Relaxed crystal structures

FeCo2Al8 (Immm), relaxed in r2SCAN:
{"group": "Immm", "cell": {"a": 3.939, "b": 7.107, "c": 10.679}, "sites": [["Fe", "2a", 0, 0, 0], ["Co", "4i", 0, 0, 0.2987], ["Al", "4h", 0, 0.18, 0.5], ["Al", "4j", 0.5, 0, 0.14], ["Al", "8l", 0, 0.2819, 0.1614]]}
